Relaxed crystal structures

TiGe2O6 (Pbcn), relaxed in HSE06:
{"group": "Pbcn", "cell": {"a": 4.395, "b": 16.122, "c": 4.801}, "sites": [["Ge", "4c", 0, 0.0539, 0.25], ["Ti", "4c", 0, 0.3881, 0.25], ["Ge", "4c", 0, 0.7207, 0.25], ["O", "8d", 0.2683, 0.1286, 0.4141], ["O", "8d", 0.2756, 0.4628, 0.424], ["O", "8d", 0.2678, 0.7938, 0.424]]}

TiGe2O6 (P-31m), relaxed in HSE06:
{"group": "P-31m", "cell": {"a": 4.79, "c": 4.305}, "sites": [["Ge", "2c", "1/3", "2/3", 0], ["Ti", "1b", 0, 0, 0.5], ["O", "6k", 0.34, 0, 0.2375]]}

TiGe2O6 (P321), relaxed in HSE06:
{"group": "P321", "cell": {"a": 8.283, "c": 4.281}, "sites": [["Ti", "1a", 0, 0, 0], ["Ti", "2d", "1/3", "2/3", 0.5056], ["Ge", "3e", 0.3547, 0, 0], ["Ge", "3f", 0.6893, 0, 0.5], ["O", "6g", 0.2271, 0.1042, 0.2367], ["O", "6g", 0.5662, 0.1066, 0.2545], ["O", "6g", 0.2167, 0.4393, 0.2644]]}

TiGe2O6 (P321), relaxed in HSE06:
{"group": "P321", "cell": {"a": 8.219, "c": 4.385}, "sites": [["Ge", "1a", 0, 0, 0], ["Ge", "2d", "1/3", "2/3", 0.503], ["Ti", "3e", 0.3625, 0, 0], ["Ge", "3f", 0.6969, 0, 0.5], ["O", "6g", 0.2204, 0.1043, 0.231], ["O", "6g", 0.5705, 0.1126, 0.2623], ["O", "6g", 0.2221, 0.4443, 0.2772]]}

TiGeSiO6 (P321), relaxed in HSE06:
{"group": "P321", "cell": {"a": 8.019, "c": 4.364}, "sites": [["Si", "1a", 0, 0, 0], ["Si", "2d", "1/3", "2/3", 0.5052], ["Ti", "3e", 0.3649, 0, 0], ["Ge", "3f", 0.699, 0, 0.5], ["O", "6g", 0.2122, 0.1001, 0.2235], ["O", "6g", 0.5745, 0.1219, 0.2675], ["O", "6g", 0.2257, 0.4529, 0.2845]]}

TiGe2O6 (P312), relaxed in HSE06:
{"group": "P312", "cell": {"a": 9.531, "c": 4.352}, "sites": [["Ti", "1b", 0, 0, 0.5], ["Ti", "3k", 0.5095, 0.4905, 0.5], ["Ge", "1d", "1/3", "2/3", 0.5], ["Ge", "1e", "2/3", "1/3", 0], ["Ge", "3j", 0.177, 0.823, 0], ["Ge", "3j", 0.8389, 0.1611, 0], ["O", "6l", 0.1688, -0.0056, 0.2383], ["O", "6l", 0.6665, -0.0009, 0.2238], ["O", "6l", 0.1659, 0.5033, 0.2681], ["O", "6l", 0.675, 0.5011, 0.2369]]}

AlTiAsO6 (P321), relaxed in HSE06:
{"group": "P321", "cell": {"a": 8.116, "c": 4.401}, "sites": [["As", "1a", 0, 0, 0], ["As", "2d", "1/3", "2/3", 0.5001], ["Ti", "3e", 0.363, 0, 0], ["Al", "3f", 0.6984, 0, 0.5], ["O", "6g", 0.2157, 0.1007, 0.2242], ["O", "6g", 0.5726, 0.1191, 0.2662], ["O", "6g", 0.2237, 0.4501, 0.2812]]}

AlTiAsO6 (P312), relaxed in HSE06:
{"group": "P312", "cell": {"a": 4.728, "c": 4.287}, "sites": [["Ti", "1b", 0, 0, 0.5], ["Al", "1c", "1/3", "2/3", 0], ["As", "1e", "2/3", "1/3", 0], ["O", "6l", 0.3474, 0.0094, 0.2342]]}

AlTiAsO6 (P321), relaxed in r2SCAN:
{"group": "P321", "cell": {"a": 8.183, "c": 4.388}, "sites": [["As", "1a", 0, 0, 0], ["As", "2d", "1/3", "2/3", 0.5184], ["Al", "3e", 0.3603, 0, 0], ["Ti", "3f", 0.6965, 0, 0.5], ["O", "6g", 0.2157, 0.0961, 0.2211], ["O", "6g", 0.571, 0.1182, 0.2574], ["O", "6g", 0.2202, 0.4522, 0.2801]]}

GaTiAsO6 (P321), relaxed in HSE06:
{"group": "P321", "cell": {"a": 8.243, "c": 4.46}, "sites": [["As", "1a", 0, 0, 0], ["As", "2d", "1/3", "2/3", 0.5173], ["Ga", "3e", 0.364, 0, 0], ["Ti", "3f", 0.6992, 0, 0.5], ["O", "6g", 0.2114, 0.0975, 0.2221], ["O", "6g", 0.5779, 0.121, 0.2635], ["O", "6g", 0.2248, 0.454, 0.2876]]}

AlTiAsO6 (C2), relaxed in HSE06:
{"group": "C2", "cell": {"a": 9.9, "b": 8.887, "c": 5.529, "beta": 110.01}, "sites": [["Ti", "2a", 0, 0.1023, 0], ["Ti", "2b", 0, 0.8951, 0.5], ["Al", "4c", 0.2084, 0.4058, 0.0127], ["As", "4c", 0.3, 0.0789, 0.4977], ["O", "4c", 0.1169, 0.066, 0.39], ["O", "4c", 0.3972, 0.4298, 0.1448], ["O", "4c", 0.1412, 0.4815, 0.7014], ["O", "4c", 0.3639, 0.0115, 0.7931], ["O", "4c", 0.1386, 0.225, 0.9932], ["O", "4c", 0.3576, 0.2582, 0.5153]]}

AlTiAsO6 (P42nm), relaxed in HSE06:
{"group": "P4_2nm", "cell": {"a": 4.436, "c": 8.574}, "sites": [["Ti", "2a", 0, 0, 0], ["Al", "2a", 0, 0, 0.3294], ["As", "2a", 0, 0, 0.6624], ["O", "4c", 0.3128, 0.3128, 0.0014], ["O", "4c", 0.3076, 0.3076, 0.32], ["O", "4c", 0.296, 0.296, 0.6643]]}
